Relaxed structures from a DFT study of SiH2CH3 adsorbed on Mo/Si-terminated tetragonal MoSi2(110)

They can include metastable forms and reference structures, such as a clean host or a free molecule. Learned potentials proposed many of the starting structures, and made any amorphous part.

A slab (CH5Mo28Si57), relaxed in rev-vdW-DF2 with the first 42 atoms held:
91
Lattice="12.0174 0 0 -6.0044 10.4182 0 0 0 25" pbc="T T F"
Si 10.746 0.245 6
Mo 8.155 0.744 6
Si 5.564 1.243 6
Si 3.021 1.733 6
Mo 0.43 2.232 6
Si 9.857 2.732 6
Si 7.314 3.222 6
Mo 4.723 3.721 6
Si 2.132 4.22 6
Si -0.411 4.71 6
Mo -3.002 5.209 6
Si 6.424 5.708 6
Si 3.881 6.198 6
Mo 1.29 6.697 6
Si -1.301 7.197 6
Si -3.844 7.686 6
Mo 5.583 8.186 6
Si 2.992 8.685 6
Si 0.449 9.175 6
Mo -2.142 9.674 6
Si -4.733 10.173 6
Mo 0 0 8.274
Si 9.426 0.499 8.274
Si 6.884 0.989 8.274
Mo 4.293 1.488 8.274
Si 1.702 1.988 8.274
Si -0.841 2.477 8.274
Mo 8.585 2.977 8.274
Si 5.994 3.476 8.274
Si 3.451 3.966 8.274
Mo 0.86 4.465 8.274
Si -1.731 4.964 8.274
Si 7.744 5.454 8.274
Mo 5.153 5.953 8.274
Si 2.562 6.452 8.274
Si 0.019 6.942 8.274
Mo -2.572 7.441 8.274
Si 6.854 7.941 8.274
Si 4.312 8.431 8.274
Mo 1.721 8.93 8.274
Si -0.871 9.429 8.274
Si -3.413 9.919 8.274
Mo 0.433 2.23 10.507
Mo 4.718 3.726 10.51
Mo -3.001 5.208 10.523
Mo 1.294 6.69 10.503
Mo 5.587 8.186 10.506
Mo -2.142 9.673 10.514
Si 10.749 0.247 10.565
Mo 8.151 0.76 10.573
Si 5.564 1.249 10.585
Si 3.015 1.734 10.56
Si 9.867 2.736 10.57
Si 7.304 3.227 10.573
Si 2.134 4.218 10.565
Si -0.411 4.71 10.569
Si 6.43 5.708 10.573
Si 3.882 6.2 10.562
Si -1.293 7.198 10.562
Si -3.842 7.688 10.563
Si 2.993 8.681 10.566
Si 0.45 9.174 10.581
Si -4.729 10.169 10.565
Mo 4.274 1.495 12.711
Mo 0.864 4.461 12.716
Mo 5.151 5.96 12.72
Mo -2.566 7.443 12.711
Mo 1.729 8.889 12.724
Mo -5.999 10.409 12.719
Si 9.456 0.478 12.81
Si 1.676 1.981 12.815
Si -0.798 2.479 12.828
Mo 8.609 3.024 12.777
Si 5.959 3.476 12.799
Si 3.473 3.968 12.819
Si -1.749 4.982 12.824
Si 7.773 5.475 12.845
Si 2.542 6.434 12.805
Si 0.053 6.934 12.805
Si 6.834 7.936 12.806
Si 4.335 8.417 12.805
Si -0.914 9.419 12.832
Si -3.393 9.922 12.82
Si 6.814 0.885 13.023
H 8.813 3.074 14.614
Si 7.793 1.78 14.959
H 8.734 0.889 15.713
H 5.862 3.206 15.71
C 6.618 2.575 16.201
H 6.1 1.798 16.782
H 7.195 3.204 16.898

A slab (CH5Mo28Si57), relaxed in rev-vdW-DF2 with the first 42 atoms held:
91
Lattice="12.0174 0 0 -6.0044 10.4182 0 0 0 25" pbc="T T F"
Si 10.746 0.245 6
Mo 8.155 0.744 6
Si 5.564 1.243 6
Si 3.021 1.733 6
Mo 0.43 2.232 6
Si 9.857 2.732 6
Si 7.314 3.222 6
Mo 4.723 3.721 6
Si 2.132 4.22 6
Si -0.411 4.71 6
Mo -3.002 5.209 6
Si 6.424 5.708 6
Si 3.881 6.198 6
Mo 1.29 6.697 6
Si -1.301 7.197 6
Si -3.844 7.686 6
Mo 5.583 8.186 6
Si 2.992 8.685 6
Si 0.449 9.175 6
Mo -2.142 9.674 6
Si -4.733 10.173 6
Mo 0 0 8.274
Si 9.426 0.499 8.274
Si 6.884 0.989 8.274
Mo 4.293 1.488 8.274
Si 1.702 1.988 8.274
Si -0.841 2.477 8.274
Mo 8.585 2.977 8.274
Si 5.994 3.476 8.274
Si 3.451 3.966 8.274
Mo 0.86 4.465 8.274
Si -1.731 4.964 8.274
Si 7.744 5.454 8.274
Mo 5.153 5.953 8.274
Si 2.562 6.452 8.274
Si 0.019 6.942 8.274
Mo -2.572 7.441 8.274
Si 6.854 7.941 8.274
Si 4.312 8.431 8.274
Mo 1.721 8.93 8.274
Si -0.871 9.429 8.274
Si -3.413 9.919 8.274
Mo 0.43 2.233 10.514
Mo 4.718 3.721 10.506
Mo -3.006 5.217 10.503
Mo 1.289 6.699 10.523
Mo 5.588 8.181 10.51
Mo -2.145 9.676 10.507
Si 10.746 0.24 10.585
Mo 8.159 0.729 10.573
Si 5.561 1.242 10.565
Si 3.017 1.737 10.564
Si 9.856 2.733 10.581
Si 7.313 3.225 10.566
Si 2.13 4.218 10.563
Si -0.419 4.708 10.562
Si 6.423 5.706 10.562
Si 3.876 6.198 10.573
Si -1.301 7.196 10.569
Si -3.846 7.688 10.565
Si 3.001 8.68 10.573
Si 0.439 9.17 10.57
Si -4.726 10.172 10.56
Mo 4.287 1.498 12.719
Mo 8.577 3.018 12.724
Mo 0.854 4.464 12.712
Mo 5.155 5.947 12.72
Mo -2.576 7.446 12.716
Mo -5.986 10.412 12.711
Si 6.854 1.01 12.81
Si 1.681 1.985 12.82
Si -0.798 2.487 12.832
Si 5.971 3.489 12.805
Si 3.471 3.971 12.806
Si -1.764 4.972 12.805
Si 7.763 5.473 12.805
Si 2.533 6.432 12.845
Si 0.037 6.925 12.824
Si 6.832 7.939 12.819
Si 4.347 8.43 12.799
Mo 1.696 8.883 12.777
Si -0.914 9.427 12.828
Si -3.388 9.925 12.815
Si 9.496 0.604 13.023
H 1.49 8.834 14.614
Si 2.511 10.127 14.959
H 7.575 0.601 15.713
H 4.439 8.699 15.711
C 3.686 9.331 16.202
H 4.205 10.108 16.782
H 3.107 8.704 16.899

A slab (CH5Mo28Si57), relaxed in rev-vdW-DF2 with the first 42 atoms held:
91
Lattice="12.0174 0 0 -6.0044 10.4182 0 0 0 25" pbc="T T F"
Si 10.746 0.245 6
Mo 8.155 0.744 6
Si 5.564 1.243 6
Si 3.021 1.733 6
Mo 0.43 2.232 6
Si 9.857 2.732 6
Si 7.314 3.222 6
Mo 4.723 3.721 6
Si 2.132 4.22 6
Si -0.411 4.71 6
Mo -3.002 5.209 6
Si 6.424 5.708 6
Si 3.881 6.198 6
Mo 1.29 6.697 6
Si -1.301 7.197 6
Si -3.844 7.686 6
Mo 5.583 8.186 6
Si 2.992 8.685 6
Si 0.449 9.175 6
Mo -2.142 9.674 6
Si -4.733 10.173 6
Mo 0 0 8.274
Si 9.426 0.499 8.274
Si 6.884 0.989 8.274
Mo 4.293 1.488 8.274
Si 1.702 1.988 8.274
Si -0.841 2.477 8.274
Mo 8.585 2.977 8.274
Si 5.994 3.476 8.274
Si 3.451 3.966 8.274
Mo 0.86 4.465 8.274
Si -1.731 4.964 8.274
Si 7.744 5.454 8.274
Mo 5.153 5.953 8.274
Si 2.562 6.452 8.274
Si 0.019 6.942 8.274
Mo -2.572 7.441 8.274
Si 6.854 7.941 8.274
Si 4.312 8.431 8.274
Mo 1.721 8.93 8.274
Si -0.871 9.429 8.274
Si -3.413 9.919 8.274
Mo 8.155 0.747 10.51
Mo 0.436 2.238 10.504
Mo 4.728 3.72 10.521
Mo -2.995 5.209 10.512
Mo 1.284 6.697 10.511
Mo -2.142 9.674 10.502
Si 10.748 0.245 10.575
Si 5.567 1.241 10.56
Si 3.018 1.731 10.563
Si 9.861 2.731 10.564
Si 7.316 3.221 10.572
Si 2.139 4.221 10.57
Si -0.411 4.709 10.563
Si 6.435 5.699 10.567
Si 3.87 6.198 10.581
Si -1.296 7.198 10.565
Si -3.844 7.684 10.568
Mo 5.573 8.172 10.574
Si 2.991 8.678 10.588
Si 0.443 9.179 10.557
Si -4.731 10.176 10.567
Mo 0.018 0.035 12.721
Mo 4.297 1.48 12.71
Mo 8.592 2.975 12.724
Mo 0.858 4.463 12.716
Mo -2.564 7.447 12.716
Mo 1.701 8.938 12.712
Si 9.396 0.521 12.815
Si 6.898 0.99 12.805
Si 1.685 2.009 12.811
Si -0.808 2.479 12.803
Si 5.975 3.463 12.827
Si 3.471 3.936 12.83
Si -1.754 4.972 12.814
Si 7.784 5.44 12.835
Mo 5.157 5.895 12.778
Si 2.521 6.464 12.82
Si 0.038 6.939 12.823
Si 6.879 7.958 12.818
Si -0.89 9.425 12.802
Si -3.382 9.922 12.81
Si 4.289 8.562 13.04
H 5.234 5.724 14.611
Si 4.729 7.297 14.958
H 3.43 7.011 15.658
H 6.986 8.008 15.818
C 6.002 7.79 16.256
H 5.66 8.679 16.805
H 6.119 6.964 16.975

A slab (CH5Mo28Si57), relaxed in rev-vdW-DF2 with the first 42 atoms held:
91
Lattice="12.0174 0 0 -6.0044 10.4182 0 0 0 25" pbc="T T F"
Si 10.746 0.245 6
Mo 8.155 0.744 6
Si 5.564 1.243 6
Si 3.021 1.733 6
Mo 0.43 2.232 6
Si 9.857 2.732 6
Si 7.314 3.222 6
Mo 4.723 3.721 6
Si 2.132 4.22 6
Si -0.411 4.71 6
Mo -3.002 5.209 6
Si 6.424 5.708 6
Si 3.881 6.198 6
Mo 1.29 6.697 6
Si -1.301 7.197 6
Si -3.844 7.686 6
Mo 5.583 8.186 6
Si 2.992 8.685 6
Si 0.449 9.175 6
Mo -2.142 9.674 6
Si -4.733 10.173 6
Mo 0 0 8.274
Si 9.426 0.499 8.274
Si 6.884 0.989 8.274
Mo 4.293 1.488 8.274
Si 1.702 1.988 8.274
Si -0.841 2.477 8.274
Mo 8.585 2.977 8.274
Si 5.994 3.476 8.274
Si 3.451 3.966 8.274
Mo 0.86 4.465 8.274
Si -1.731 4.964 8.274
Si 7.744 5.454 8.274
Mo 5.153 5.953 8.274
Si 2.562 6.452 8.274
Si 0.019 6.942 8.274
Mo -2.572 7.441 8.274
Si 6.854 7.941 8.274
Si 4.312 8.431 8.274
Mo 1.721 8.93 8.274
Si -0.871 9.429 8.274
Si -3.413 9.919 8.274
Mo 8.149 0.73 10.534
Mo 0.435 2.237 10.507
Mo 4.728 3.712 10.507
Mo -2.996 5.211 10.512
Mo 1.291 6.713 10.533
Mo 5.593 8.183 10.529
Si 0.438 9.178 10.545
Mo -2.146 9.675 10.506
Si 10.751 0.239 10.571
Si 5.566 1.24 10.573
Si 3.019 1.733 10.564
Si 9.861 2.731 10.564
Si 7.314 3.222 10.566
Si 2.137 4.223 10.56
Si -0.409 4.711 10.563
Si 6.426 5.703 10.565
Si 3.889 6.202 10.575
Si -1.299 7.197 10.573
Si -3.845 7.687 10.565
Si 3.015 8.68 10.618
Si -4.733 10.177 10.566
Mo 0.003 0.023 12.718
Mo 4.291 1.482 12.719
Mo 8.589 2.985 12.715
Mo 0.866 4.46 12.712
Mo 5.155 5.927 12.719
Mo -2.571 7.446 12.723
Si 9.418 0.509 12.805
Si 6.904 1.014 12.842
Si 1.678 1.989 12.809
Si -0.819 2.488 12.811
Si 5.974 3.472 12.813
Si 3.471 3.955 12.802
Si -1.751 4.969 12.812
Si 7.762 5.448 12.802
Si 2.553 6.439 12.815
Si 0.031 6.914 12.838
Si 6.854 7.947 12.827
Mo 1.686 8.936 12.798
Si -0.891 9.426 12.8
Si -3.392 9.922 12.806
Si 4.424 8.406 13.177
H 1.422 8.932 14.636
Si 3.02 8.629 15.048
H 9.627 0.537 15.778
H 2.862 7.332 15.788
C 3.373 10.009 16.28
H 4.214 9.724 16.93
H 2.489 10.184 16.913
